Relaxed structures: Cmcm FeAl6(100) on R3m MoS2(0001)

2 cells of FeAl6(100) on 12 of MoS2(0001), with [010] along [1-210]; the film is strained by −0.5% and −4.7% in the plane and +1.5% along its normal. The learned potential PET-MAD placed the film on the substrate, for up to three pairs of terminations. DFT then relaxed up to 6 Å on each side of the interface, with the rest of the substrate held and the rest of the film rigid, and the same atoms of each slab alone.

The interface (96 Al, 16 Fe, 48 Mo and 96 S atoms), relaxed in r2SCAN+rVV10:
256
Lattice="-6.3551 0 0 0 -16.5111 0 0 0 51.2" pbc="T T F"
S -4.768 -15.585 6.744
S -1.591 -15.585 6.744
S -3.18 -12.833 6.744
S -0.002 -12.833 6.744
S -4.768 -10.081 6.744
S -1.591 -10.081 6.744
S -3.18 -7.329 6.744
S -0.002 -7.329 6.744
S -4.768 -4.577 6.744
S -1.591 -4.577 6.744
S -3.18 -1.825 6.744
S -0.002 -1.825 6.744
Mo -3.18 -16.503 8.299
Mo -0.003 -16.503 8.299
Mo -4.769 -13.751 8.299
Mo -1.591 -13.751 8.299
Mo -3.18 -10.999 8.299
Mo -0.003 -10.999 8.299
Mo -4.769 -8.247 8.299
Mo -1.591 -8.247 8.299
Mo -3.18 -5.495 8.299
Mo -0.003 -5.495 8.299
Mo -4.769 -2.743 8.299
Mo -1.591 -2.743 8.299
S -4.768 -15.584 9.853
S -1.591 -15.584 9.853
S -3.179 -12.832 9.853
S -0.002 -12.832 9.853
S -4.768 -10.08 9.853
S -1.591 -10.08 9.853
S -3.179 -7.328 9.853
S -0.002 -7.328 9.853
S -4.768 -4.576 9.853
S -1.591 -4.576 9.853
S -3.179 -1.824 9.853
S -0.002 -1.824 9.853
S -4.766 -13.759 12.888
S -1.589 -13.759 12.888
S -3.178 -11.007 12.888
S 0 -11.007 12.888
S -4.766 -8.255 12.888
S -1.589 -8.255 12.888
S -3.178 -5.504 12.888
S 0 -5.504 12.888
S -4.766 -2.752 12.888
S -1.589 -2.752 12.888
S -3.178 0 12.888
S 0 0 12.888
Mo -3.178 -14.677 14.442
Mo 0 -14.677 14.442
Mo -4.766 -11.925 14.442
Mo -1.589 -11.925 14.442
Mo -3.178 -9.173 14.442
Mo 0 -9.173 14.442
Mo -4.766 -6.421 14.442
Mo -1.589 -6.421 14.442
Mo -3.178 -3.669 14.442
Mo 0 -3.669 14.442
Mo -4.766 -0.917 14.442
Mo -1.589 -0.917 14.442
S -4.766 -13.759 15.997
S -1.589 -13.759 15.997
S -3.178 -11.007 15.997
S 0 -11.007 15.997
S -4.766 -8.255 15.997
S -1.589 -8.255 15.997
S -3.178 -5.504 15.997
S 0 -5.504 15.997
S -4.766 -2.752 15.997
S -1.589 -2.752 15.997
S -3.178 0 15.997
S 0 0 15.997
S -3.178 -14.677 19.09
S 0 -14.677 19.09
S -4.766 -11.925 19.09
S -1.589 -11.925 19.09
S -3.178 -9.173 19.09
S 0 -9.173 19.09
S -4.766 -6.421 19.09
S -1.589 -6.421 19.09
S -3.178 -3.669 19.09
S 0 -3.669 19.09
S -4.766 -0.917 19.09
S -1.589 -0.917 19.09
Mo -4.766 -15.594 20.645
Mo -1.589 -15.594 20.645
Mo -3.178 -12.842 20.645
Mo 0 -12.842 20.645
Mo -4.766 -10.09 20.645
Mo -1.589 -10.09 20.645
Mo -3.178 -7.338 20.645
Mo 0 -7.338 20.645
Mo -4.766 -4.586 20.645
Mo -1.589 -4.586 20.645
Mo -3.178 -1.835 20.645
Mo 0 -1.835 20.645
S -3.178 -14.677 22.2
S 0 -14.677 22.2
S -4.766 -11.925 22.2
S -1.589 -11.925 22.2
S -3.178 -9.173 22.2
S 0 -9.173 22.2
S -4.766 -6.421 22.2
S -1.589 -6.421 22.2
S -3.178 -3.669 22.2
S 0 -3.669 22.2
S -4.766 -0.917 22.2
S -1.589 -0.917 22.2
S -4.737 -15.614 25.24
S -1.583 -15.598 25.224
S -6.313 -12.861 25.234
S -3.151 -12.876 25.228
S -4.712 -10.111 25.21
S -1.55 -10.103 25.209
S -6.32 -7.349 25.226
S -3.13 -7.343 25.207
S -4.751 -4.596 25.232
S -1.556 -4.622 25.224
S -6.353 -1.852 25.215
S -3.171 -1.841 25.216
Mo -4.736 -13.78 26.797
Mo -1.555 -13.775 26.779
Mo -6.321 -11.011 26.764
Mo -3.118 -11.034 26.765
Mo -4.715 -8.259 26.753
Mo -1.549 -8.282 26.772
Mo -6.319 -5.519 26.797
Mo -3.156 -5.522 26.765
Mo -4.748 -2.759 26.769
Mo -1.601 -2.776 26.761
Mo -3.151 -0.032 26.802
Mo -0.001 -0.006 26.756
S -4.705 -10.101 28.305
S -1.543 -10.108 28.345
S -3.152 -7.333 28.342
S -1.57 -4.619 28.348
S -0.041 -1.85 28.322
S -4.756 -15.663 28.376
S -1.555 -15.599 28.359
S -3.142 -12.887 28.359
S -6.292 -12.806 28.374
S -6.301 -7.404 28.36
S -4.757 -4.559 28.382
S -3.158 -1.866 28.354
Al -5.703 -12.208 30.726
Al -5.717 -8.029 30.73
Al -5.294 -16.327 30.777
Al -5.31 -3.914 30.772
Al -0.809 -1.857 30.8
Al -1.387 -15.44 30.931
Al -3.729 -14.046 30.853
Al -1.118 -10.133 30.858
Al -3.748 -6.197 30.856
Al -1.4 -4.803 30.922
Al -3.375 -11.395 31.778
Al -3.38 -8.85 31.757
Al -1.506 -13.065 31.996
Al -1.524 -7.169 32
Al -3.099 -3.157 32
Al -3.094 -0.572 32.008
Fe -5.84 -14.28 32.091
Fe -5.366 -10.121 32.123
Fe -5.859 -5.96 32.095
Fe -5.153 -1.865 32.153
Al -5.663 -16.329 33.324
Al -5.557 -12.201 33.338
Al -5.562 -8.043 33.337
Al -5.662 -3.914 33.323
Al -1.01 -1.867 33.446
Al -3.779 -14.32 33.469
Al -1.048 -10.123 33.482
Al -3.786 -5.925 33.468
Al -2.315 -16.312 34.442
Al -0.554 -14.247 34.386
Al -2.433 -12.185 34.436
Al -4.228 -10.122 34.371
Al -2.435 -8.062 34.434
Al -0.555 -5.998 34.389
Al -2.318 -3.934 34.438
Al -4.186 -1.865 34.399
Al -4.582 -15.582 35.779
Fe -2.616 -14.255 35.805
Al -4.618 -12.984 35.782
Al -0.186 -11.421 35.776
Fe -2.175 -10.124 35.815
Al -0.188 -8.825 35.774
Al -4.618 -7.263 35.779
Fe -2.615 -5.992 35.806
Al -4.581 -4.664 35.779
Al -0.17 -3.156 35.795
Al -0.17 -0.582 35.794
Fe -2.158 -1.868 35.858
Al -2.391 -16.317 37.121
Al -0.527 -14.252 37.14
Al -2.389 -12.186 37.12
Al -4.255 -10.121 37.14
Al -2.391 -8.061 37.121
Al -0.527 -5.997 37.14
Al -2.389 -3.93 37.12
Al -4.255 -1.866 37.14
Al -5.572 -16.316 38.206
Al -3.704 -14.252 38.187
Al -5.565 -12.187 38.208
Al -1.076 -10.123 38.188
Al -5.572 -8.06 38.206
Al -3.704 -5.996 38.187
Al -5.565 -3.932 38.208
Al -1.076 -1.868 38.188
Al -1.426 -15.548 39.533
Fe -5.805 -14.252 39.533
Al -1.423 -12.958 39.534
Al -3.351 -11.41 39.533
Fe -5.332 -10.123 39.533
Al -3.362 -8.825 39.531
Al -1.426 -7.293 39.533
Fe -5.805 -5.997 39.533
Al -1.423 -4.703 39.534
Al -3.351 -3.155 39.533
Fe -5.332 -1.867 39.533
Al -3.362 -0.57 39.531
Al -5.566 -16.314 40.878
Al -3.738 -14.248 40.906
Al -5.57 -12.186 40.878
Al -1.042 -10.12 40.909
Al -5.566 -8.059 40.878
Al -3.738 -5.992 40.906
Al -5.57 -3.93 40.878
Al -1.042 -1.864 40.909
Al -0.578 -14.255 41.846
Al -4.208 -10.125 41.85
Al -0.578 -6 41.846
Al -4.208 -1.869 41.85
Al -2.4 -16.314 41.94
Al -2.386 -12.185 41.943
Al -2.4 -8.059 41.94
Al -2.386 -3.93 41.943
Fe -2.673 -14.249 43.159
Fe -2.113 -10.121 43.159
Fe -2.673 -5.994 43.159
Fe -2.113 -1.866 43.159
Al -4.648 -15.505 43.497
Al -4.643 -12.987 43.475
Al -0.14 -11.379 43.499
Al -0.14 -8.862 43.476
Al -4.648 -7.25 43.497
Al -4.643 -4.732 43.475
Al -0.14 -3.123 43.499
Al -0.14 -0.606 43.476
Al -2.389 -16.31 44.532
Al -0.566 -14.241 44.458
Al -2.394 -12.181 44.537
Al -4.224 -10.119 44.465
Al -2.389 -8.055 44.532
Al -0.566 -5.985 44.458
Al -2.394 -3.926 44.537
Al -4.224 -1.863 44.465

The strained slab of Cmcm FeAl6(100) alone (96 Al and 16 Fe atoms), relaxed in r2SCAN+rVV10:
112
Lattice="-6.3551 0 0 0 -16.5111 0 0 0 26.88" pbc="T T F"
Al -5.398 -16.173 6.582
Al -3.77 -13.958 6.598
Al -5.71 -12.047 6.581
Al -0.984 -9.831 6.596
Al -5.399 -7.917 6.582
Al -3.771 -5.701 6.597
Al -5.712 -3.793 6.579
Al -0.984 -1.576 6.595
Al -1.482 -15.28 7.022
Al -3.273 -11.15 7
Al -1.482 -7.021 7.019
Al -3.274 -2.895 6.984
Al -1.541 -12.848 7.846
Al -3.212 -8.726 7.845
Al -1.543 -4.59 7.848
Al -3.212 -0.474 7.845
Fe -5.881 -14.142 7.875
Fe -5.227 -10.014 7.872
Fe -5.881 -5.886 7.875
Fe -5.227 -1.759 7.87
Al -5.806 -16.246 9.097
Al -5.298 -12.117 9.096
Al -5.807 -7.989 9.097
Al -5.295 -3.862 9.094
Al -3.736 -14.353 9.193
Al -1.015 -10.225 9.193
Al -3.736 -6.097 9.193
Al -1.014 -1.971 9.192
Al -0.556 -14.071 10.141
Al -4.197 -9.944 10.141
Al -0.556 -5.813 10.141
Al -4.198 -1.689 10.141
Al -2.188 -16.258 10.21
Al -2.564 -12.13 10.211
Al -2.188 -8.002 10.21
Al -2.564 -3.874 10.212
Al -4.548 -15.606 11.504
Al -0.203 -11.478 11.504
Al -4.548 -7.351 11.504
Al -0.203 -3.222 11.504
Fe -2.602 -14.242 11.583
Al -4.635 -13.031 11.57
Fe -2.15 -10.114 11.581
Al -0.117 -8.903 11.569
Fe -2.602 -5.987 11.583
Al -4.635 -4.776 11.57
Fe -2.15 -1.858 11.581
Al -0.117 -0.647 11.569
Al -2.376 -16.328 12.879
Al -0.512 -14.264 12.899
Al -2.374 -12.197 12.879
Al -4.24 -10.133 12.899
Al -2.376 -8.073 12.879
Al -0.512 -6.008 12.899
Al -2.374 -3.942 12.879
Al -4.24 -1.877 12.899
Al -3.69 -14.263 13.945
Al -1.062 -10.134 13.946
Al -3.69 -6.007 13.945
Al -1.062 -1.879 13.946
Al -5.557 -16.327 13.964
Al -5.551 -12.198 13.966
Al -5.557 -8.071 13.964
Al -5.551 -3.943 13.966
Al -1.411 -15.56 15.291
Fe -5.79 -14.264 15.291
Al -1.408 -12.97 15.292
Al -3.337 -11.421 15.291
Fe -5.317 -10.134 15.291
Al -3.347 -8.836 15.289
Al -1.411 -7.304 15.291
Fe -5.79 -6.008 15.291
Al -1.408 -4.714 15.292
Al -3.337 -3.166 15.291
Fe -5.317 -1.878 15.291
Al -3.347 -0.581 15.289
Al -5.551 -16.326 16.636
Al -5.555 -12.197 16.636
Al -5.551 -8.07 16.636
Al -5.555 -3.942 16.636
Al -3.723 -14.259 16.664
Al -1.028 -10.131 16.668
Al -3.723 -6.004 16.664
Al -1.028 -1.875 16.668
Al -0.564 -14.267 17.604
Al -4.194 -10.136 17.608
Al -0.564 -6.011 17.604
Al -4.194 -1.881 17.608
Al -2.386 -16.326 17.698
Al -2.372 -12.197 17.701
Al -2.386 -8.07 17.698
Al -2.372 -3.941 17.701
Fe -2.658 -14.261 18.917
Fe -2.098 -10.133 18.918
Fe -2.658 -6.005 18.917
Fe -2.098 -1.877 18.918
Al -4.629 -12.998 19.234
Al -0.126 -8.873 19.234
Al -4.629 -4.743 19.234
Al -0.126 -0.618 19.234
Al -4.634 -15.517 19.255
Al -0.125 -11.39 19.257
Al -4.634 -7.261 19.255
Al -0.125 -3.134 19.257
Al -0.551 -14.252 20.216
Al -4.209 -10.13 20.223
Al -0.551 -5.996 20.216
Al -4.209 -1.875 20.223
Al -2.374 -16.322 20.29
Al -2.379 -12.192 20.295
Al -2.374 -8.066 20.29
Al -2.379 -3.937 20.295
